Relaxed structures from a DFT study of N at the asymmetric 70° grain boundary (10 -6 -4 1)/(8 -6 -2 -9) in hcp Ru

They can include metastable forms and reference structures, such as a clean host or a free molecule. Learned potentials proposed many of the starting structures, and made any amorphous part.

A form of the boundary (N8Ru236), relaxed in r2SCAN:
244
Lattice="9.7382 0 0.0009 4.1066 10.3436 0.0068 2.0258 -4.2604 32.5813" pbc="T T T"
Ru 10.281 10.178 0.015
Ru 6.544 8.143 0.297
Ru 3.917 8.481 0.261
Ru 9.915 6.448 0.517
Ru 2.801 6.114 0.557
Ru 8.796 4.073 0.814
Ru 6.173 4.413 0.782
Ru 2.437 2.371 1.04
Ru 5.052 2.038 1.082
Ru 8.419 0.346 1.291
Ru 1.313 0.003 1.369
Ru 11.407 8.318 1.647
Ru 8.786 8.665 1.594
Ru 7.672 6.284 1.906
Ru 5.041 6.635 1.872
Ru 3.928 4.245 2.145
Ru 11.057 4.598 2.11
Ru 9.933 2.207 2.393
Ru 7.297 2.544 2.384
Ru 6.17 0.183 2.732
Ru 3.553 0.53 2.694
Ru 6.548 8.503 2.995
Ru 3.926 8.833 2.951
Ru 9.919 6.814 3.211
Ru 12.524 6.484 3.257
Ru 8.804 4.403 3.45
Ru 6.178 4.752 3.477
Ru 2.431 2.72 3.731
Ru 5.054 2.391 3.78
Ru 8.441 0.683 3.962
Ru 1.326 0.333 4.075
Ru 11.374 8.703 4.31
Ru 8.779 9.025 4.339
Ru 7.683 6.653 4.522
Ru 5.052 6.94 4.474
Ru 3.92 4.601 4.795
Ru 11.053 4.942 4.813
Ru 9.94 2.572 5.012
Ru 7.321 2.879 5.056
Ru 6.173 0.566 5.396
Ru 3.551 0.854 5.401
Ru 13.643 9.144 5.636
Ru 6.499 8.762 5.722
Ru 9.944 7.165 5.857
Ru 8.815 4.797 5.995
Ru 12.475 6.858 5.959
Ru 6.192 5.271 6.178
Ru 5.057 2.872 6.338
Ru 8.482 0.951 6.522
Ru 2.369 3.04 6.455
Ru 1.322 0.604 6.783
N 6.057 7.164 6.853
Ru 4.681 -0.811 7.105
Ru 3.735 5.056 7.247
Ru 11.478 9.013 7.225
N 13.349 8.227 7.442
Ru 9.709 2.827 7.546
Ru 10.83 5.219 7.536
Ru 7.896 7.026 7.467
Ru 7.052 2.417 7.906
Ru 8.107 4.683 8.33
N 6.104 -0.515 8.465
Ru 4.259 1.936 8.451
Ru 5.092 7.043 8.535
N 7.902 8.605 8.634
Ru 5.544 4.344 8.747
Ru 2.14 -0.795 8.756
Ru 1.75 1.734 9.003
Ru 12.268 6.594 9.149
Ru 2.855 3.975 9.272
Ru 8.869 1.287 9.378
Ru 13.386 9.019 9.397
Ru 9.623 6.25 9.694
Ru 6.224 0.912 9.868
Ru 10.019 3.662 9.877
Ru 10.738 8.645 9.975
Ru 7.371 3.227 10.347
Ru 6.961 5.889 10.276
Ru 8.151 8.289 10.55
Ru 3.628 0.559 10.568
Ru 4.756 2.864 10.83
Ru 4.363 5.543 10.762
Ru 10.76 0.169 10.999
Ru 5.475 7.925 11.021
Ru 11.505 5.217 11.3
Ru 11.882 2.563 11.453
Ru 8.131 -0.196 11.561
Ru 12.633 7.579 11.594
Ru 9.248 2.167 11.914
Ru 8.872 4.848 11.862
Ru 5.497 -0.545 12.105
Ru 9.995 7.219 12.128
Ru 6.255 4.452 12.393
Ru 6.629 1.812 12.451
Ru 2.88 -0.931 12.646
Ru 7.363 6.823 12.695
Ru 3.644 4.08 12.93
Ru 4.016 1.442 12.994
Ru 10.007 -1.275 13.172
Ru 4.755 6.465 13.205
Ru 11.117 1.089 13.514
Ru 10.734 3.714 13.482
Ru 7.39 -1.647 13.714
Ru 11.867 6.085 13.766
Ru 8.508 0.714 14.039
Ru 8.123 3.337 13.996
Ru 9.247 5.72 14.304
Ru 8.87 8.33 14.253
Ru 5.505 2.966 14.534
Ru 5.882 0.345 14.578
Ru 6.619 5.352 14.841
Ru 6.245 7.961 14.794
Ru 3.259 -0.024 15.115
Ru 2.88 2.607 15.071
Ru 13.366 7.592 15.323
Ru 4.007 4.979 15.37
Ru 10.377 -0.386 15.641
Ru 9.998 2.234 15.606
Ru 11.116 4.612 15.91
Ru 10.744 7.223 15.863
Ru 7.379 1.86 16.138
Ru 7.756 -0.754 16.185
Ru 8.495 4.244 16.445
Ru 8.117 6.858 16.399
Ru 5.13 -1.119 16.721
Ru 4.757 1.492 16.673
Ru 5.497 6.49 16.942
Ru 5.875 3.869 16.978
Ru 11.866 1.124 17.213
Ru 2.508 -1.489 17.261
Ru 12.993 3.497 17.512
Ru 12.615 6.127 17.468
Ru 9.255 0.752 17.742
Ru 9.629 -1.857 17.789
Ru 9.992 5.758 18.006
Ru 10.369 3.138 18.05
Ru 7.004 -2.227 18.33
Ru 6.626 0.384 18.28
Ru 7.366 5.39 18.544
Ru 7.751 2.766 18.588
Ru 4.007 0.019 18.818
Ru 8.483 7.751 18.87
Ru 5.14 2.39 19.102
Ru 4.757 5.015 19.07
Ru 11.118 -0.361 19.379
Ru 5.867 7.379 19.412
Ru 11.858 4.662 19.589
Ru 12.23 2.024 19.654
Ru 8.51 -0.719 19.889
Ru 12.994 7.034 19.937
Ru 9.245 4.292 20.133
Ru 9.619 1.651 20.191
Ru 5.879 -1.116 20.456
Ru 10.377 6.649 20.479
Ru 7.001 1.255 20.722
Ru 6.626 3.937 20.67
Ru 3.241 -1.476 20.99
Ru 7.743 6.299 21.023
Ru 3.991 3.541 21.13
Ru 4.368 0.887 21.284
Ru 10.399 -1.822 21.563
Ru 5.113 5.935 21.585
Ru 11.511 0.56 21.822
Ru 11.117 3.239 21.754
Ru 7.723 -2.186 22.034
Ru 12.246 5.544 22.016
Ru 8.503 2.877 22.237
Ru 8.913 0.214 22.307
Ru 5.136 -2.542 22.608
Ru 5.854 2.441 22.707
Ru 9.649 5.191 22.716
Ru 6.25 -0.147 22.89
Ru 2.488 -2.915 23.187
Ru 7.005 4.817 23.206
Ru 13.018 2.129 23.311
Ru 3.605 -0.491 23.435
Ru 14.123 4.369 23.581
Ru 10.33 1.759 23.837
Ru 13.733 6.898 23.828
N 7.972 -2.502 23.95
Ru 10.782 -0.94 24.049
Ru 11.614 4.167 24.133
N 9.769 6.619 24.118
Ru 7.767 1.421 24.254
Ru 8.822 3.686 24.678
Ru 5.044 0.885 25.047
Ru 6.165 3.277 25.037
N 2.524 -2.124 25.141
Ru 7.978 -0.922 25.117
Ru 12.138 1.048 25.337
Ru 4.395 -2.909 25.359
Ru 11.192 6.915 25.479
N 9.817 -1.061 25.731
Ru 14.551 5.499 25.801
Ru 13.505 3.064 26.129
Ru 7.392 5.152 26.062
Ru 10.817 3.232 26.245
Ru 9.682 0.833 26.405
Ru 3.398 -0.755 26.625
Ru 7.059 1.307 26.589
Ru 5.93 -1.062 26.726
Ru 2.231 -3.041 26.948
Ru 9.374 -2.658 26.862
Ru 12.322 5.249 27.182
Ru 9.7 5.537 27.187
Ru 8.553 3.225 27.528
Ru 5.934 3.532 27.572
Ru 4.821 1.162 27.77
Ru 11.953 1.503 27.788
Ru 10.821 -0.836 28.109
Ru 8.191 -0.549 28.062
Ru 7.094 -2.922 28.244
Ru 4.5 -2.599 28.274
Ru 14.548 5.771 28.509
Ru 7.433 5.421 28.622
Ru 10.82 3.712 28.803
Ru 13.443 3.384 28.852
Ru 9.695 1.352 29.106
Ru 7.069 1.7 29.134
Ru 3.349 -0.38 29.327
Ru 5.955 -0.711 29.373
Ru 11.947 -2.729 29.633
Ru 9.326 -2.399 29.589
Ru 12.321 5.574 29.89
Ru 9.704 5.921 29.852
Ru 8.577 3.559 30.2
Ru 5.941 3.896 30.191
Ru 11.945 1.858 30.439
Ru 4.816 1.505 30.474
Ru 10.832 -0.531 30.712
Ru 8.201 -0.18 30.678
Ru 4.467 -2.214 30.937
Ru 7.087 -2.562 30.99
Ru 14.56 6.101 31.215
Ru 7.454 5.757 31.293
Ru 13.437 3.732 31.544
Ru 10.821 4.066 31.502
Ru 9.7 1.691 31.802
Ru 7.077 2.031 31.77
Ru 13.073 -0.01 32.027
Ru 5.959 -0.344 32.066
Ru 11.956 -2.377 32.323
Ru 9.33 -2.04 32.287
Ru 5.592 -4.075 32.569

A form of the boundary (N8Ru236), relaxed in r2SCAN:
244
Lattice="9.7382 0 -0.0051 4.1066 10.3436 -0.0045 1.9733 -4.211 32.5577" pbc="T T T"
Ru 10.283 10.176 0.011
Ru 6.543 8.142 0.295
Ru 3.917 8.48 0.258
Ru 9.915 6.447 0.516
Ru 2.801 6.112 0.557
Ru 8.797 4.072 0.815
Ru 6.173 4.413 0.783
Ru 2.437 2.371 1.044
Ru 5.054 2.041 1.083
Ru 8.419 0.346 1.292
Ru 1.311 0.002 1.369
Ru 11.408 8.318 1.646
Ru 8.789 8.664 1.59
Ru 7.672 6.284 1.904
Ru 5.042 6.635 1.87
Ru 3.929 4.245 2.146
Ru 11.058 4.595 2.113
Ru 9.931 2.207 2.397
Ru 7.294 2.544 2.388
Ru 6.167 0.182 2.733
Ru 3.557 0.529 2.679
Ru 3.927 8.834 2.95
Ru 6.552 8.504 2.992
Ru 9.918 6.813 3.21
Ru 12.526 6.483 3.255
Ru 8.802 4.402 3.452
Ru 6.177 4.75 3.477
Ru 2.433 2.72 3.729
Ru 5.05 2.388 3.795
Ru 8.444 0.685 3.959
Ru 1.338 0.336 4.079
Ru 11.376 8.702 4.306
Ru 8.778 9.029 4.338
Ru 7.682 6.652 4.525
Ru 5.054 6.941 4.472
Ru 3.915 4.608 4.792
Ru 11.048 4.942 4.806
Ru 9.947 2.572 5.019
Ru 7.31 2.877 5.062
Ru 6.181 0.565 5.402
Ru 3.558 0.852 5.449
Ru 13.646 9.151 5.626
Ru 6.494 8.763 5.716
Ru 9.95 7.156 5.85
Ru 12.482 6.85 5.946
Ru 8.811 4.802 5.993
Ru 6.185 5.264 6.183
Ru 5.033 2.889 6.371
Ru 8.475 0.942 6.519
Ru 2.37 3.036 6.479
Ru 1.324 0.61 6.775
N 6.038 7.17 6.843
Ru 4.694 -0.863 7.088
Ru 3.73 5.045 7.25
Ru 11.48 8.998 7.21
Ru 7.879 6.997 7.444
N 13.359 8.239 7.422
Ru 9.658 2.829 7.546
Ru 10.823 5.213 7.531
Ru 7.029 2.418 7.89
Ru 4.026 1.49 8.155
Ru 8.085 4.68 8.328
N 6.101 -0.538 8.452
Ru 5.063 7.051 8.522
N 7.889 8.581 8.616
Ru 2.132 -0.781 8.764
Ru 5.518 4.376 8.765
Ru 11.415 1.753 9.034
Ru 12.231 6.614 9.151
Ru 2.832 3.982 9.272
Ru 8.841 1.287 9.376
Ru 13.357 9.018 9.378
Ru 9.59 6.269 9.682
Ru 6.158 0.918 9.819
Ru 9.982 3.685 9.873
Ru 10.708 8.652 9.976
Ru 7.33 3.222 10.333
Ru 6.933 5.91 10.261
Ru 8.119 8.306 10.536
Ru 3.598 0.588 10.557
Ru 4.718 2.893 10.793
Ru 4.327 5.541 10.751
Ru 10.721 0.177 11
Ru 5.442 7.936 11.006
Ru 11.476 5.229 11.285
Ru 11.853 2.577 11.447
Ru 8.09 -0.176 11.547
Ru 12.601 7.594 11.584
Ru 9.211 2.178 11.907
Ru 8.834 4.855 11.851
Ru 5.456 -0.531 12.091
Ru 9.957 7.23 12.121
Ru 6.588 1.817 12.431
Ru 6.216 4.454 12.373
Ru 2.84 -0.909 12.634
Ru 7.327 6.832 12.679
Ru 3.612 4.094 12.919
Ru 3.982 1.459 12.984
Ru 9.97 -1.271 13.158
Ru 4.723 6.475 13.194
Ru 11.078 1.106 13.51
Ru 10.697 3.721 13.47
Ru 7.354 -1.638 13.702
Ru 11.831 6.085 13.747
Ru 8.469 0.727 14.026
Ru 8.084 3.35 13.984
Ru 8.834 8.339 14.239
Ru 9.21 5.728 14.291
Ru 5.47 2.976 14.518
Ru 5.846 0.355 14.566
Ru 6.585 5.362 14.826
Ru 6.209 7.974 14.783
Ru 3.223 -0.012 15.1
Ru 2.845 2.617 15.06
Ru 13.329 7.605 15.311
Ru 3.97 4.991 15.358
Ru 10.338 -0.373 15.632
Ru 9.961 2.239 15.591
Ru 10.707 7.234 15.849
Ru 11.08 4.623 15.899
Ru 7.343 1.87 16.126
Ru 7.72 -0.747 16.171
Ru 8.458 4.255 16.432
Ru 8.081 6.872 16.387
Ru 5.094 -1.109 16.709
Ru 4.721 1.502 16.658
Ru 5.463 6.498 16.925
Ru 5.841 3.886 16.967
Ru 2.472 -1.48 17.247
Ru 11.831 1.135 17.2
Ru 12.956 3.508 17.498
Ru 12.578 6.137 17.458
Ru 9.216 0.763 17.732
Ru 9.592 -1.848 17.775
Ru 10.331 3.149 18.04
Ru 9.955 5.771 17.992
Ru 6.968 -2.214 18.319
Ru 6.591 0.397 18.267
Ru 7.332 5.398 18.531
Ru 7.717 2.775 18.574
Ru 3.97 0.041 18.811
Ru 8.447 7.763 18.856
Ru 4.723 5.019 19.048
Ru 5.104 2.404 19.088
Ru 11.079 -0.349 19.364
Ru 5.832 7.396 19.4
Ru 12.189 2.031 19.639
Ru 11.819 4.667 19.574
Ru 8.474 -0.707 19.879
Ru 12.961 7.035 19.924
Ru 9.213 4.308 20.127
Ru 9.585 1.671 20.185
Ru 5.844 -1.105 20.437
Ru 10.345 6.657 20.467
Ru 6.967 1.27 20.707
Ru 6.59 3.947 20.65
Ru 3.2 -1.469 20.974
Ru 7.711 6.302 21.01
Ru 3.949 3.548 21.111
Ru 4.325 0.896 21.273
Ru 10.359 -1.811 21.552
Ru 5.08 5.948 21.558
Ru 11.474 0.584 21.807
Ru 11.083 3.232 21.765
Ru 7.682 -2.181 22.022
Ru 12.203 5.538 22.001
Ru 8.471 2.903 22.225
Ru 8.868 0.216 22.297
Ru 5.093 -2.527 22.581
Ru 5.82 2.44 22.685
Ru 9.643 5.207 22.738
Ru 6.211 -0.144 22.875
Ru 2.444 -2.893 23.18
Ru 6.96 4.839 23.182
Ru 12.969 2.143 23.286
Ru 3.57 -0.489 23.407
Ru 4.386 4.372 23.524
Ru 10.283 1.749 23.793
Ru 13.67 6.906 23.794
N 7.913 -2.456 23.942
Ru 10.738 -0.926 24.036
N 9.7 6.663 24.106
Ru 7.716 1.445 24.23
Ru 11.775 4.635 24.403
Ru 8.772 3.708 24.668
Ru 4.978 0.912 25.027
Ru 6.143 3.296 25.012
N 2.442 -2.114 25.136
Ru 7.922 -0.872 25.113
Ru 4.321 -2.873 25.348
Ru 12.072 1.08 25.308
Ru 11.107 6.988 25.47
N 9.763 -1.045 25.714
Ru 14.477 5.515 25.782
Ru 7.326 5.183 26.039
Ru 13.431 3.089 26.078
Ru 10.768 3.236 26.187
Ru 9.616 0.862 26.375
Ru 3.319 -0.725 26.612
Ru 6.99 1.323 26.565
Ru 5.851 -1.031 26.708
Ru 9.307 -2.638 26.842
Ru 2.156 -3.025 26.931
Ru 12.243 5.274 27.109
Ru 9.62 5.56 27.156
Ru 8.491 3.249 27.495
Ru 5.854 3.553 27.539
Ru 4.753 1.183 27.752
Ru 11.886 1.517 27.766
Ru 8.119 -0.527 28.033
Ru 10.747 -0.815 28.086
Ru 7.023 -2.904 28.22
Ru 4.425 -2.577 28.251
Ru 14.463 5.789 28.479
Ru 7.357 5.44 28.599
Ru 13.368 3.405 28.829
Ru 10.751 3.737 28.762
Ru 9.624 1.375 29.08
Ru 6.999 1.723 29.106
Ru 5.883 -0.688 29.348
Ru 3.275 -0.358 29.303
Ru 11.874 -2.709 29.608
Ru 9.249 -2.379 29.566
Ru 9.634 5.944 29.825
Ru 12.244 5.597 29.879
Ru 8.507 3.581 30.17
Ru 5.87 3.918 30.161
Ru 4.743 1.53 30.445
Ru 11.872 1.88 30.412
Ru 10.759 -0.51 30.688
Ru 8.129 -0.159 30.654
Ru 4.394 -2.193 30.912
Ru 7.012 -2.538 30.968
Ru 14.49 6.123 31.188
Ru 7.382 5.779 31.265
Ru 13.364 3.754 31.514
Ru 10.747 4.085 31.475
Ru 7.004 2.053 31.743
Ru 9.628 1.712 31.775
Ru 5.886 -0.322 32.042
Ru 13 0.013 32.001
Ru 11.884 -2.355 32.299
Ru 9.258 -2.017 32.263
Ru 5.518 -4.051 32.547

A form of the boundary (N8Ru236), relaxed in r2SCAN:
244
Lattice="9.7382 0 -0.0018 4.1066 10.3436 -0.0106 2.1051 -4.2328 32.5843" pbc="T T T"
Ru 10.28 10.178 0.015
Ru 6.544 8.143 0.298
Ru 3.916 8.477 0.256
Ru 9.915 6.448 0.526
Ru 2.801 6.114 0.558
Ru 8.797 4.073 0.812
Ru 6.174 4.412 0.777
Ru 2.44 2.374 1.038
Ru 5.054 2.038 1.081
Ru 8.42 0.345 1.292
Ru 1.313 0.004 1.358
Ru 11.405 8.315 1.648
Ru 8.786 8.668 1.598
Ru 7.672 6.282 1.914
Ru 5.041 6.636 1.871
Ru 3.926 4.249 2.142
Ru 11.055 4.598 2.113
Ru 9.94 2.202 2.404
Ru 7.304 2.546 2.383
Ru 6.173 0.18 2.724
Ru 3.55 0.529 2.691
Ru 3.921 8.833 2.943
Ru 6.541 8.511 2.991
Ru 9.92 6.811 3.224
Ru 12.523 6.481 3.263
Ru 8.804 4.413 3.451
Ru 6.176 4.745 3.465
Ru 2.436 2.727 3.74
Ru 5.051 2.394 3.777
Ru 8.442 0.671 3.959
Ru 1.333 0.325 4.063
Ru 11.36 8.696 4.323
Ru 8.765 9.022 4.329
Ru 7.678 6.65 4.504
Ru 5.053 6.948 4.481
Ru 3.943 4.609 4.802
Ru 11.051 4.942 4.811
Ru 9.94 2.57 5.03
Ru 7.318 2.887 5.055
Ru 6.179 0.565 5.354
Ru 3.576 0.865 5.38
Ru 13.672 9.127 5.612
Ru 6.566 8.712 5.821
Ru 9.874 7.205 5.95
Ru 8.814 4.816 6.01
Ru 12.432 6.877 5.957
Ru 6.176 5.245 6.135
Ru 5.054 2.84 6.35
Ru 8.435 0.965 6.523
Ru 2.395 3.079 6.454
Ru 1.286 0.667 6.666
N 6.218 7.065 6.918
Ru 4.749 -0.756 7.107
Ru 11.522 9.028 7.232
Ru 3.758 5.098 7.251
N 13.386 8.134 7.369
Ru 9.727 2.832 7.547
Ru 10.85 5.221 7.537
Ru 7.073 2.469 7.907
Ru 7.9 7.348 7.853
Ru 8.12 4.753 8.311
N 10.495 -0.014 8.426
Ru 4.251 1.895 8.448
N 6.084 -0.506 8.473
Ru 5.147 7.061 8.551
Ru 2.514 -0.885 8.698
Ru 5.558 4.358 8.742
Ru 1.761 1.669 9.033
Ru 12.297 6.606 9.161
Ru 2.882 3.969 9.257
Ru 8.869 1.292 9.392
Ru 13.369 9.031 9.375
Ru 9.659 6.273 9.711
Ru 6.262 0.925 9.872
Ru 10.047 3.676 9.872
Ru 10.771 8.634 9.942
Ru 7.404 3.24 10.337
Ru 6.991 5.906 10.264
Ru 8.149 8.233 10.484
Ru 3.686 0.518 10.568
Ru 4.782 2.86 10.818
Ru 4.393 5.539 10.761
Ru 5.518 7.916 11.042
Ru 10.805 0.176 11.076
Ru 11.556 5.195 11.299
Ru 11.922 2.55 11.442
Ru 8.156 -0.212 11.564
Ru 12.66 7.564 11.615
Ru 9.274 2.169 11.91
Ru 8.91 4.831 11.859
Ru 5.522 -0.57 12.098
Ru 10.043 7.197 12.143
Ru 6.66 1.801 12.444
Ru 6.286 4.441 12.392
Ru 2.914 -0.925 12.649
Ru 7.411 6.829 12.661
Ru 3.682 4.063 12.924
Ru 4.058 1.434 12.995
Ru 10.029 -1.296 13.184
Ru 4.788 6.456 13.202
Ru 11.152 1.067 13.511
Ru 10.77 3.7 13.478
Ru 7.423 -1.657 13.715
Ru 11.901 6.072 13.766
Ru 8.538 0.705 14.042
Ru 8.156 3.326 13.993
Ru 9.279 5.707 14.305
Ru 8.909 8.318 14.25
Ru 5.54 2.959 14.53
Ru 5.915 0.338 14.573
Ru 6.659 5.34 14.835
Ru 6.283 7.949 14.788
Ru 3.292 -0.035 15.111
Ru 2.916 2.593 15.069
Ru 13.403 7.578 15.326
Ru 4.043 4.967 15.372
Ru 10.408 -0.399 15.645
Ru 10.033 2.221 15.602
Ru 11.155 4.603 15.909
Ru 10.777 7.215 15.867
Ru 7.414 1.845 16.141
Ru 7.792 -0.769 16.184
Ru 8.53 4.234 16.44
Ru 8.152 6.848 16.396
Ru 5.167 -1.135 16.714
Ru 4.789 1.477 16.672
Ru 5.536 6.478 16.936
Ru 5.911 3.859 16.979
Ru 11.901 1.113 17.208
Ru 2.541 -1.498 17.255
Ru 13.028 3.487 17.511
Ru 12.652 6.115 17.47
Ru 9.285 0.74 17.745
Ru 9.661 -1.869 17.792
Ru 10.029 5.742 18.007
Ru 10.404 3.12 18.05
Ru 7.035 -2.239 18.33
Ru 6.665 0.373 18.276
Ru 7.406 5.375 18.539
Ru 7.788 2.754 18.588
Ru 4.043 0.007 18.815
Ru 8.521 7.737 18.865
Ru 5.174 2.379 19.102
Ru 4.792 5.013 19.07
Ru 11.156 -0.377 19.379
Ru 5.915 7.376 19.396
Ru 11.886 4.646 19.585
Ru 12.262 2.016 19.656
Ru 8.533 -0.75 19.92
Ru 13.03 7.004 19.932
Ru 9.284 4.279 20.137
Ru 9.658 1.638 20.189
Ru 5.901 -1.117 20.438
Ru 10.422 6.65 20.483
Ru 7.034 1.249 20.722
Ru 6.67 3.911 20.67
Ru 3.284 -1.484 20.966
Ru 7.788 6.291 21.016
Ru 4.022 3.53 21.139
Ru 4.388 0.885 21.281
Ru 10.426 -1.837 21.539
Ru 5.139 5.904 21.505
Ru 11.551 0.54 21.82
Ru 11.162 3.22 21.763
Ru 12.259 5.562 22.013
Ru 7.796 -2.153 22.097
Ru 8.54 2.84 22.244
Ru 8.953 0.174 22.316
Ru 5.173 -2.554 22.639
Ru 5.897 2.404 22.709
Ru 9.682 5.155 22.709
Ru 6.285 -0.193 22.87
Ru 2.575 -2.951 23.205
Ru 7.075 4.788 23.189
Ru 13.063 2.111 23.323
Ru 3.647 -0.526 23.42
Ru 14.183 4.41 23.547
Ru 10.386 1.722 23.838
Ru 13.43 6.964 23.882
Ru 10.797 -0.981 24.03
Ru 11.693 4.185 24.132
N 9.86 6.586 24.108
N 5.449 6.093 24.155
Ru 7.824 1.327 24.269
Ru 8.044 -1.268 24.728
Ru 8.871 3.611 24.674
Ru 5.094 0.859 25.043
Ru 6.217 3.248 25.034
N 2.558 -2.054 25.211
Ru 4.422 -2.948 25.349
Ru 12.186 0.981 25.33
Ru 11.195 6.835 25.474
N 9.726 -0.986 25.662
Ru 14.658 5.413 25.914
Ru 13.549 3.001 26.126
Ru 7.509 5.114 26.057
Ru 10.89 3.24 26.231
Ru 9.768 0.834 26.446
Ru 6.07 -1.125 26.631
Ru 3.513 -0.797 26.623
Ru 7.13 1.263 26.571
Ru 9.378 -2.633 26.759
Ru 2.272 -3.047 26.969
Ru 12.368 5.215 27.201
Ru 9.765 5.514 27.227
Ru 8.626 3.193 27.526
Ru 6.004 3.51 27.551
Ru 4.893 1.137 27.769
Ru 12.001 1.471 27.779
Ru 10.891 -0.868 28.1
Ru 8.267 -0.57 28.076
Ru 7.179 -2.942 28.252
Ru 4.584 -2.616 28.257
Ru 14.611 5.755 28.518
Ru 7.502 5.408 28.622
Ru 13.508 3.353 28.841
Ru 10.893 3.685 28.804
Ru 9.768 1.334 29.116
Ru 7.14 1.667 29.129
Ru 3.422 -0.401 29.318
Ru 6.024 -0.731 29.357
Ru 12.023 -2.753 29.638
Ru 9.403 -2.431 29.589
Ru 12.394 5.551 29.89
Ru 9.771 5.9 29.857
Ru 8.64 3.534 30.197
Ru 6.004 3.878 30.177
Ru 12.018 1.831 30.438
Ru 4.889 1.482 30.467
Ru 10.903 -0.556 30.71
Ru 8.272 -0.202 30.667
Ru 4.539 -2.235 30.932
Ru 7.158 -2.588 30.983
Ru 14.631 6.076 31.222
Ru 7.524 5.735 31.288
Ru 13.504 3.705 31.543
Ru 10.89 4.042 31.5
Ru 9.77 1.668 31.803
Ru 7.147 2.007 31.768
Ru 13.143 -0.034 32.022
Ru 6.029 -0.369 32.055
Ru 12.028 -2.398 32.325
Ru 9.4 -2.064 32.282
Ru 5.664 -4.099 32.566
